Relaxed crystal structures

LiZn (Fd-3m), relaxed in r2SCAN:
{"group": "Fd-3m", "origin": 1, "cell": {"a": 6.095}, "sites": [["Zn", "8a", 0, 0, 0], ["Li", "8b", 0.5, 0.5, 0.5]]}

IrZn (P-6m2), relaxed in r2SCAN:
{"group": "P-6m2", "cell": {"a": 2.776, "c": 4.146}, "sites": [["Ir", "1a", 0, 0, 0], ["Zn", "1d", "1/3", "2/3", 0.5]]}
